Relaxed structures: Cmcm BaPd(010) on P63/mcm Ti5Si3(10-10)

6 cells of BaPd(010) on 3 of Ti5Si3(10-10), with [001] along [1-213]; the film is strained by −1.5% and −4.9% in the plane and +4.6% along its normal. The learned potential PET-MAD placed the film on the substrate, for up to three pairs of terminations. DFT then relaxed up to 6 Å on each side of the interface, with the rest of the substrate held and the rest of the film rigid, and the same atoms of each slab alone.

The interface (24 Ba, 24 Pd, 36 Si and 60 Ti atoms), relaxed in r2SCAN+rVV10:
144
Lattice="5.1035 7.44 0 -10.207 7.44 0 0 0 38.4" pbc="T T F"
Si 1.276 2.251 7.488
Si -6.381 5.204 7.487
Si -1.277 5.204 7.487
Si -3.827 9.691 7.488
Si 1.276 9.691 7.488
Si -6.381 12.644 7.487
Ti 0.001 0.006 7.856
Ti -7.657 7.449 7.859
Ti -5.103 7.446 7.856
Ti -2.553 7.449 7.859
Ti 0 7.446 7.856
Ti 2.55 7.449 7.859
Ti -1.27 2.777 8.346
Ti -3.825 4.681 8.33
Ti 1.278 4.681 8.33
Ti -6.374 10.217 8.346
Ti -1.27 10.217 8.346
Ti -3.825 12.121 8.33
Ti 1.277 1.898 10.025
Ti -6.382 5.544 10.026
Ti -1.278 5.544 10.026
Si -8.933 6.625 9.989
Si -3.829 6.625 9.989
Si 1.274 6.625 9.989
Si -6.377 8.258 9.991
Si -1.274 8.258 9.991
Si 3.83 8.258 9.991
Ti -3.826 9.338 10.025
Ti 1.277 9.338 10.025
Ti -6.382 12.984 10.026
Ti -1.277 2.793 11.605
Ti -3.83 4.647 11.603
Ti 1.274 4.647 11.603
Ti -6.381 10.233 11.605
Ti -1.277 10.233 11.605
Ti -3.83 12.087 11.603
Ti 0.001 0 12.133
Ti -7.655 7.441 12.132
Ti -5.103 7.44 12.133
Ti -2.552 7.441 12.132
Ti 0.001 7.44 12.133
Ti 2.552 7.441 12.132
Si 1.276 2.261 12.514
Si -6.379 5.179 12.514
Si -1.276 5.179 12.514
Si -3.828 9.701 12.514
Si 1.276 9.701 12.514
Si -6.379 12.619 12.514
Si -1.276 1.459 13.903
Si -3.828 5.981 13.903
Si 1.276 5.981 13.903
Si -6.379 8.899 13.903
Si -1.276 8.899 13.903
Si -3.828 13.421 13.903
Ti -5.1 3.719 14.29
Ti -2.554 3.722 14.283
Ti -0.009 3.724 14.278
Ti 2.553 3.721 14.322
Ti -5.093 11.158 14.27
Ti -2.543 11.162 14.28
Ti -6.37 6.512 14.814
Ti -1.281 6.514 14.821
Ti 3.824 6.525 14.811
Ti -8.926 8.356 14.82
Ti -3.822 8.37 14.819
Ti 1.27 8.373 14.822
Ti -1.289 1.841 16.415
Si -3.818 2.941 16.449
Si 1.198 2.889 16.418
Si -1.286 4.511 16.438
Ti -3.827 5.595 16.439
Ti 1.301 5.577 16.412
Ti -6.397 9.317 16.403
Ti -1.264 9.299 16.437
Si -3.818 10.381 16.426
Si -6.288 11.998 16.408
Si -1.266 11.955 16.438
Ti -3.8 13.051 16.409
Ti -1.241 6.541 17.941
Ti -6.359 6.576 17.886
Ti 1.275 8.326 17.907
Ti -3.843 8.355 17.927
Ti 3.841 6.495 18.039
Ti -8.928 8.428 18.095
Ti 2.562 3.735 18.382
Ti -5.099 3.734 18.63
Ti -2.544 3.741 18.642
Ti -0.037 3.729 18.61
Ti -5.047 11.182 18.604
Ti -2.546 11.164 18.608
Si -1.306 1.435 18.922
Si -6.378 8.95 18.939
Si -3.79 13.479 18.909
Si -3.824 6.035 18.983
Si 1.316 5.953 18.965
Si -1.265 8.876 18.984
Pd -0.992 2.933 20.905
Pd -3.93 4.545 20.94
Pd -1.26 10.432 20.912
Pd -3.937 11.928 20.854
Ba 1.448 8.824 21.349
Ba -6.62 6.234 21.356
Ba -1.144 6.158 21.367
Ba -3.926 8.702 21.358
Ba -7.683 11.023 21.445
Ba 4.828 7.233 21.658
Pd -5.107 11.093 23.088
Pd 0.136 3.959 23.174
Pd 1.636 6.179 23.27
Pd -0.068 11.109 23.307
Pd -6.504 8.864 23.562
Pd -3.484 13.512 23.938
Pd -2.674 7.299 24.153
Pd 3.206 8.373 24.198
Ba -2.392 4.103 24.509
Ba -2.823 10.455 24.624
Ba 1.089 1.712 24.908
Ba -5.544 6.505 24.985
Ba 0.214 8.049 24.992
Ba -6.413 12.785 25.054
Ba 0.76 4.794 27.559
Ba -2.643 7.274 27.559
Ba 3.312 8.514 27.559
Ba -6.045 9.754 27.559
Ba -0.091 10.994 27.559
Ba -3.493 13.474 27.559
Pd -2.214 4.178 28.422
Pd -5.617 6.658 28.422
Pd 0.337 7.898 28.422
Pd -9.019 9.138 28.422
Pd -3.065 10.378 28.422
Pd -6.467 12.858 28.422
Pd -0.935 6.04 30.03
Pd -4.338 8.52 30.03
Pd 1.616 9.76 30.03
Pd -7.74 11 30.03
Pd -1.786 12.24 30.03
Pd -5.188 14.72 30.03
Ba -0.509 2.942 31.012
Ba -3.911 5.422 31.012
Ba 2.043 6.662 31.012
Ba -7.314 7.902 31.012
Ba -1.36 9.142 31.012
Ba -4.762 11.622 31.012

The strained slab of Cmcm BaPd(010) alone (24 Ba and 24 Pd atoms), relaxed in r2SCAN+rVV10:
48
Lattice="5.1035 7.44 0 -10.207 7.44 0 0 0 23.04" pbc="T T F"
Ba -0.88 6.133 6.717
Ba -4.274 8.62 6.714
Ba 1.682 9.849 6.715
Ba -7.677 11.099 6.712
Ba -1.719 12.334 6.716
Ba -5.125 14.818 6.713
Pd -0.452 3.033 7.699
Pd -3.845 5.52 7.703
Pd 2.097 6.756 7.702
Pd -7.255 7.995 7.695
Pd -1.298 9.235 7.699
Pd -4.702 11.709 7.699
Pd 0.827 4.89 9.315
Pd -2.577 7.381 9.322
Pd 3.376 8.61 9.314
Pd -5.979 9.853 9.312
Pd -0.02 11.093 9.306
Pd -3.427 13.574 9.31
Ba -2.149 4.27 10.165
Ba -5.55 6.755 10.162
Ba 0.401 7.99 10.166
Ba -8.953 9.233 10.163
Ba -2.998 10.474 10.165
Ba -6.401 12.952 10.163
Ba 0.827 4.89 12.874
Ba -2.576 7.37 12.874
Ba 3.379 8.609 12.874
Ba -5.978 9.85 12.874
Ba -0.024 11.089 12.874
Ba -3.426 13.569 12.874
Pd -2.147 4.274 13.737
Pd -5.55 6.754 13.737
Pd 0.405 7.993 13.737
Pd -8.952 9.233 13.737
Pd -2.998 10.473 13.737
Pd -6.4 12.954 13.737
Pd -0.868 6.136 15.346
Pd -4.271 8.616 15.346
Pd 1.683 9.856 15.346
Pd -7.673 11.096 15.346
Pd -1.719 12.336 15.346
Pd -5.121 14.816 15.346
Ba -0.442 3.038 16.328
Ba -3.844 5.518 16.328
Ba 2.11 6.758 16.328
Ba -7.247 7.998 16.328
Ba -1.293 9.238 16.328
Ba -4.695 11.718 16.328

The interface (24 Ba, 24 Pd, 36 Si and 60 Ti atoms), relaxed in r2SCAN+rVV10:
144
Lattice="5.1035 7.44 0 -10.207 7.44 0 0 0 38.4" pbc="T T F"
Ti -6.381 6.434 7.668
Ti -1.278 6.434 7.668
Ti 3.826 6.434 7.668
Ti -8.931 8.451 7.669
Ti -3.827 8.451 7.669
Ti 1.276 8.451 7.669
Ti -5.101 3.72 8.097
Ti -2.555 3.721 8.094
Ti 0.002 3.72 8.097
Ti 2.549 3.721 8.094
Ti -5.101 11.16 8.097
Ti -2.555 11.161 8.094
Si -1.275 1.453 8.313
Si -3.828 5.988 8.317
Si 1.275 5.988 8.317
Si -6.378 8.893 8.313
Si -1.275 8.893 8.313
Si -3.828 13.428 8.317
Si 1.278 2.285 9.859
Si -6.379 5.155 9.858
Si -1.275 5.155 9.858
Si -3.825 9.725 9.859
Si 1.278 9.725 9.859
Si -6.378 12.595 9.858
Ti 0 0.001 10.156
Ti -7.655 7.44 10.155
Ti -5.104 7.441 10.156
Ti -2.551 7.44 10.155
Ti 0 7.441 10.156
Ti 2.552 7.44 10.155
Ti -1.276 2.781 10.74
Ti -3.828 4.658 10.74
Ti 1.276 4.658 10.74
Ti -6.379 10.221 10.74
Ti -1.276 10.221 10.74
Ti -3.828 12.098 10.74
Ti 1.276 1.86 12.326
Ti -6.379 5.58 12.326
Ti -1.276 5.58 12.326
Ti 3.828 5.58 12.326
Si -8.931 6.638 12.326
Si -3.828 6.638 12.326
Si 1.276 6.638 12.326
Si -6.379 8.242 12.326
Si -1.276 8.242 12.326
Si 3.828 8.242 12.326
Ti -3.828 9.3 12.326
Ti 1.276 9.3 12.326
Ti -1.266 2.814 13.901
Ti -3.823 4.656 13.943
Ti 1.282 4.651 13.936
Ti -6.387 10.23 13.934
Ti -1.281 10.224 13.943
Ti -3.838 12.066 13.901
Ti 0 0 14.448
Ti -7.653 7.455 14.45
Ti -5.102 7.421 14.483
Ti -2.552 7.44 14.486
Ti 2.549 7.425 14.45
Ti -0.001 7.458 14.483
Si -6.431 5.186 14.829
Si 1.326 9.694 14.829
Si 1.291 2.268 14.857
Si -1.261 5.192 14.858
Si -3.844 9.688 14.858
Si -6.394 12.612 14.857
Si -1.289 1.457 16.168
Si 1.287 5.979 16.239
Si -6.39 8.901 16.234
Si -3.814 13.423 16.168
Si -3.804 5.998 16.291
Si -1.3 8.882 16.292
Ti -5.104 3.721 16.488
Ti -2.533 3.72 16.61
Ti 0.01 3.712 16.618
Ti -5.114 11.168 16.619
Ti -2.571 11.16 16.611
Ti 2.552 3.72 16.718
Ti -6.377 6.523 17.157
Ti -1.253 6.501 17.213
Ti 3.844 6.524 17.153
Ti -8.947 8.356 17.154
Ti -3.852 8.378 17.212
Ti 1.274 8.358 17.156
Ti -1.368 1.861 18.597
Si -3.963 2.97 18.604
Si -1.141 11.912 18.605
Ti -3.738 13.015 18.596
Ti 1.425 5.629 18.723
Ti -6.524 9.258 18.711
Si 1.131 2.858 18.811
Si -1.233 4.497 18.753
Ti -3.78 5.514 18.825
Ti -1.324 9.367 18.826
Si -3.87 10.379 18.755
Si -6.24 12.025 18.812
Pd -0.43 3.274 20.694
Pd -4.685 11.598 20.691
Ba -10.198 7.442 21.162
Ba -0.854 6.465 21.278
Ba -4.261 8.411 21.28
Ba 1.66 9.815 21.548
Ba -6.775 5.058 21.552
Ba -7.66 11.147 21.659
Pd -3.75 5.498 21.892
Pd 2.127 6.723 21.92
Pd -1.362 9.378 21.893
Pd -7.234 8.137 22.017
Pd -5.099 3.722 23.926
Pd 0.886 5.125 23.923
Pd -8.464 6.396 23.937
Pd -2.548 7.443 23.865
Pd 3.364 8.472 23.894
Pd -5.974 9.777 23.953
Ba -2.05 4.311 24.522
Ba -3.043 10.567 24.536
Ba -6.287 12.984 24.646
Ba 1.184 1.897 24.665
Ba -5.478 6.803 24.723
Ba 0.386 8.077 24.713
Ba -1.698 1.239 27.367
Ba -5.1 3.719 27.367
Ba 0.854 4.959 27.367
Ba -8.502 6.199 27.367
Ba -2.548 7.439 27.367
Ba -5.951 9.919 27.367
Pd -2.12 4.343 28.23
Pd -5.523 6.823 28.23
Pd 0.432 8.063 28.23
Pd -8.925 9.303 28.23
Pd -2.971 10.543 28.23
Pd -6.373 13.023 28.23
Pd -3.393 2.486 29.839
Pd -6.796 4.966 29.839
Pd -0.841 6.206 29.839
Pd -10.198 7.446 29.839
Pd -4.244 8.686 29.839
Pd -7.646 11.166 29.839
Ba -0.415 3.107 30.82
Ba -3.817 5.587 30.82
Ba 2.137 6.827 30.82
Ba -7.22 8.067 30.82
Ba -1.265 9.307 30.82
Ba -4.668 11.787 30.82
